Relaxed surfaces of NTiAuTa (P63mc)

Miller indices refer to the conventional cell with roughly a = 3.1 Å, c = 13.4 Å. A slab's termination, or an adsorbate's site, needn't be the most stable one. Unless it was free, the lattice is the bulk crystal's, which may come from another functional.

A (0001) slab (2 Au, 2 N, 2 Ta and 2 Ti atoms), relaxed in r2SCAN with the first 3 atoms held:
8
Lattice="3.0587 0 0 -1.5294 2.6489 0 0 0 26.2842" pbc="T T F"
Au 0 1.766 11.995
Ta 1.529 0.883 14.289
N 0 0 15.549
Ta 0 1.766 7.46
N 0 0 8.715
Ti 1.529 0.883 9.8
Ti 0 1.766 16.613
Au 1.529 0.883 18.726

A (10-10) slab (8 Au, 8 N, 8 Ta and 8 Ti atoms), relaxed in r2SCAN:
32
Lattice="3.0587 0 0 0 13.6786 0 0 0 26.3786" pbc="T T F"
Au 1.529 10.191 7.263
Ti 0 8.131 8.602
Ta 0 12.192 8.577
N 1.529 6.89 9.147
N 1.529 13.596 9.053
Ti 0 0.987 9.971
Ta 0 5.754 10.143
Au 0 10.109 10.386
Au 1.529 3.341 10.733
Ta 1.529 12.432 11.008
Ti 1.529 7.932 11.096
N 0 0.049 11.821
N 0 6.854 11.957
Ti 1.529 1.131 12.664
Ta 1.529 5.574 12.796
Au 1.529 10.134 12.907
Au 0 3.295 13.471
Ta 0 12.413 13.582
Ti 0 7.971 13.715
N 1.529 0.014 14.422
N 1.529 6.889 14.558
Ti 0 1.093 15.283
Ta 0 5.593 15.37
Au 0 10.18 15.646
Au 1.529 3.27 15.992
Ta 1.529 12.593 16.236
Ti 1.529 7.826 16.407
N 0 0.05 17.232
N 0 6.756 17.326
Ti 1.529 1.292 17.777
Ta 1.529 5.352 17.802
Au 0 3.352 19.115

A (10-11) slab (8 Au, 8 N, 8 Ta and 8 Ti atoms), relaxed in r2SCAN with the first 13 atoms held:
32
Lattice="3.0587 0 0 1.5294 13.9328 0 0 0 26.1665" pbc="T T F"
N 3.059 12.44 11.157
Au 1.529 8.782 11.348
Ti 3.059 6.446 11.795
Ti 1.529 13.328 12.228
N 1.529 5.221 12.457
Ta 3.059 10.867 12.651
Ta 3.059 3.817 13.085
Au 1.529 1.396 13.515
N 1.529 11.936 13.758
Au 3.059 8.279 13.949
Ti 1.529 5.942 14.396
Ti 3.059 12.824 14.829
N 3.059 4.718 15.058
Ta 3.059 11.76 7.751
N 1.529 13.004 8.49
Au 3.059 9.209 8.749
Ti 1.529 6.919 9.34
Ti 3.059 13.819 9.627
N 3.059 5.619 9.715
Ta 1.529 11.356 10.061
Ta 1.529 4.368 10.536
Au 3.059 1.941 10.813
Ta 1.529 10.475 15.326
Ta 1.529 3.315 15.642
Au 3.059 0.891 15.931
Au 1.529 7.519 16.534
N 3.059 11.414 16.511
Ti 3.059 5.231 17.079
Ti 1.529 12.51 17.291
N 1.529 4.028 17.805
Ta 3.059 2.585 18.037
Au 1.529 0.382 18.977

A (20-21) slab (16 Au, 16 N, 16 Ta and 16 Ti atoms), relaxed in r2SCAN with the first 28 atoms held:
64
Lattice="3.0587 0 0 1.5294 27.4852 0 0 0 27.2027" pbc="T T F"
Ta 1.529 25.569 11.405
Au 1.529 9.5 11.623
N 3.059 19.93 11.746
Au 3.059 2.607 11.843
Ti 1.529 14.108 12.069
Ti 3.059 7.216 12.289
N 3.059 26.737 12.405
Ta 1.529 18.591 12.503
Ta 3.059 11.698 12.723
Au 1.529 23.115 12.941
N 1.529 6.06 13.064
Au 3.059 16.222 13.161
Ti 3.059 0.238 13.388
Ti 3.059 20.831 13.607
N 1.529 12.867 13.723
Ta 3.059 4.721 13.822
Ta 3.059 25.313 14.041
Au 3.059 9.244 14.26
N 1.529 19.675 14.383
Au 1.529 2.352 14.479
Ti 3.059 13.853 14.706
Ti 1.529 6.96 14.926
N 1.529 26.482 15.042
Ta 3.059 18.336 15.14
Ta 1.529 11.443 15.36
Au 3.059 22.859 15.578
N 3.059 5.804 15.701
Au 1.529 15.967 15.798
Au 1.529 23.76 7.486
Ta 3.059 12.129 7.776
N 1.529 13.44 8.386
Ti 3.059 21.497 8.525
Au 3.059 9.679 9.012
N 1.529 20.214 8.954
Ta 3.059 25.661 8.973
Ti 3.059 14.37 9.433
N 1.529 26.99 9.635
Ti 1.529 7.439 9.808
Ta 3.059 19 9.861
Ta 1.529 11.952 10.112
N 3.059 6.178 10.307
Au 1.529 16.567 10.372
Au 3.059 23.332 10.459
Ti 1.529 0.43 10.707
Ti 1.529 21.082 10.993
N 3.059 13.15 11.095
Ta 1.529 5.008 11.245
Ti 3.059 27.447 16.005
Ti 1.529 20.534 16.258
Ta 1.529 4.453 16.409
N 3.059 12.502 16.453
Ta 1.529 25.157 16.677
Au 3.059 2.056 16.925
Au 1.529 8.708 16.931
N 3.059 19.437 17.14
Ti 1.529 13.639 17.165
Ta 1.529 18.025 17.571
Ti 3.059 6.482 17.673
N 3.059 26.17 17.808
N 1.529 5.347 18.504
Au 3.059 15.779 18.546
Ti 1.529 27.349 18.486
Ta 3.059 3.933 18.865
Au 1.529 1.814 19.992
